Relaxed structures from a DFT study of As on Si's site next to a vacancy of C in SiC (P63mc); 4H polytype, on the hexagonal site of Si and the quasi-cubic site of C

They can include metastable forms, forms that only their symmetry keeps from distorting, and reference structures, such as a clean host or a free molecule. Many lattices were held, and may come from another functional. Learned potentials proposed many of the starting structures, and made any amorphous part.

A supercell with the defect (1 As, 79 C and 79 Si atoms, net moment 1 μB), relaxed in HSE06:
159
Lattice="-6.1558 10.6622 0 7.6948 -2.6655 -10.0772 -12.3116 -5.3311 0" pbc="T T T"
Si 1.536 -2.658 -10.076
Si 0.006 0.008 -10.076
Si -4.642 2.672 -10.064
Si 1.541 2.657 -10.075
Si -3.093 5.35 -10.062
Si -1.542 2.672 -10.05
C -6.156 -5.327 -8.194
C -3.075 -5.332 -8.197
C -7.695 -2.663 -8.189
C -4.616 -2.661 -8.195
C -1.538 -2.665 -8.191
C 1.539 -2.662 -8.185
C 4.62 -2.665 -8.186
C -9.235 0.001 -8.189
C -6.156 0.002 -8.192
C -3.075 0.005 -8.189
C 0 0.002 -8.184
C 3.079 0 -8.188
C -10.772 2.665 -8.193
C -7.696 2.662 -8.195
C -4.622 2.665 -8.178
C -1.543 2.672 -8.167
C 1.54 2.663 -8.183
C -6.152 5.335 -8.194
C -3.077 5.34 -8.175
C 0 5.332 -8.185
Si -4.619 -6.217 -7.573
Si -6.157 -3.55 -7.565
Si -3.08 -3.554 -7.572
Si 0 -3.555 -7.558
Si -7.696 -0.886 -7.56
Si -4.616 -0.884 -7.564
Si -1.54 -0.892 -7.556
Si 1.538 -0.888 -7.556
Si 4.616 -0.888 -7.562
Si -9.234 1.779 -7.56
Si -6.158 1.776 -7.557
Si -3.08 1.777 -7.551
Si -0.001 1.776 -7.551
Si 3.078 1.777 -7.558
Si -7.688 4.438 -7.576
Si -4.615 4.444 -7.555
Si 1.538 4.442 -7.557
Si -3.077 7.114 -7.55
Si 0.004 7.111 -7.554
Si -1.538 4.449 -7.547
C -7.702 -6.218 -5.667
C -9.237 -3.554 -5.662
C -3.088 -3.554 -5.675
C -6.163 -3.548 -5.666
C -10.77 -0.886 -5.661
C -7.696 -0.884 -5.664
C -4.618 -0.887 -5.667
C -1.542 -0.908 -5.657
C 1.535 -0.894 -5.662
C -12.3 1.789 -5.655
C -9.229 1.786 -5.663
C -6.148 1.773 -5.665
C -3.07 1.77 -5.658
C 0 1.769 -5.656
C -7.671 4.43 -5.691
C -4.603 4.436 -5.663
C -1.529 4.447 -5.653
C -10.783 4.452 -5.677
C -6.156 7.097 -5.662
C -3.074 7.11 -5.656
Si -6.17 -5.323 -5.054
Si -4.625 -2.659 -5.053
Si -9.216 5.318 -5.089
Si -7.702 -2.658 -5.04
Si -1.548 -2.695 -5.035
Si -12.3 0.013 -5.035
Si -9.232 0.01 -5.041
Si -6.155 0.002 -5.039
Si -3.073 -0.009 -5.038
Si -0.006 -0.013 -5.038
Si 3.069 0.001 -5.04
Si -13.845 2.671 -5.038
Si -10.756 2.693 -5.035
Si -7.68 2.665 -5.044
Si -4.605 2.659 -5.04
Si -1.532 2.666 -5.036
Si 1.537 2.666 -5.039
Si -6.14 5.319 -5.042
Si -3.068 5.332 -5.035
Si -4.618 7.991 -5.039
C -9.263 -5.331 -3.152
C -4.659 -2.603 -3.159
C -9.232 0.02 -3.151
C -6.159 0.008 -3.15
C -4.582 2.643 -3.151
C -7.649 2.658 -3.16
C -12.407 5.342 -3.16
C -6.102 5.294 -3.158
C -10.781 -2.669 -3.15
C -7.715 -2.651 -3.149
C -12.284 0.039 -3.146
C -3.071 -0.022 -3.148
C -0.025 -0.042 -3.148
C -13.842 2.674 -3.149
C -1.522 2.667 -3.147
C -10.7 2.789 -3.147
C -3.056 5.329 -3.146
C -7.753 7.869 -3.147
C -4.621 7.981 -3.15
As -10.735 6.183 -2.56
Si -10.797 -4.457 -2.523
Si -7.742 -4.424 -2.515
Si -12.3 -1.758 -2.521
Si -9.248 -1.763 -2.521
Si -6.186 -1.755 -2.513
Si -3.08 -1.803 -2.516
Si -13.837 0.898 -2.521
Si -7.689 0.899 -2.521
Si -4.606 0.873 -2.519
Si -1.539 0.88 -2.52
Si -10.735 0.957 -2.519
Si -6.109 3.529 -2.527
Si -15.395 3.555 -2.521
Si -12.303 3.577 -2.519
Si -3.059 3.551 -2.52
Si -9.061 3.709 -2.515
Si -7.718 6 -2.51
Si -4.601 6.207 -2.52
Si -6.186 8.822 -2.519
C -10.782 -4.444 -0.628
C -12.309 -1.768 -0.627
C -9.239 -1.768 -0.626
C -6.165 -1.766 -0.621
C -13.848 0.895 -0.625
C -10.766 0.908 -0.626
C -7.693 0.899 -0.624
C -4.613 0.885 -0.622
C -1.54 0.887 -0.624
C -6.144 3.549 -0.626
C -15.393 3.553 -0.627
C -12.31 3.568 -0.624
C -9.221 3.576 -0.612
C -3.072 3.555 -0.624
C -13.867 6.227 -0.622
C -10.804 6.241 -0.556
C -7.697 6.204 -0.607
C -4.615 6.215 -0.623
C -9.238 8.877 -0.622
C -6.163 8.873 -0.626
Si -10.776 -2.664 -0.01
Si -7.701 -2.658 -0.003
Si -12.307 0.01 -0.009
Si -9.233 0.009 -0.005
Si -3.077 -0.005 -0.001
Si -0.005 -0.008 -0.007
Si -13.851 2.67 -0.005
Si -10.765 2.682 -0.008
Si -4.611 2.663 -0.002
Si -1.537 2.667 -0.007
Si -15.401 5.329 -0.006
Si -3.075 5.331 -0.003
Si -7.699 7.983 -0.003
Si -4.62 7.991 -0.003
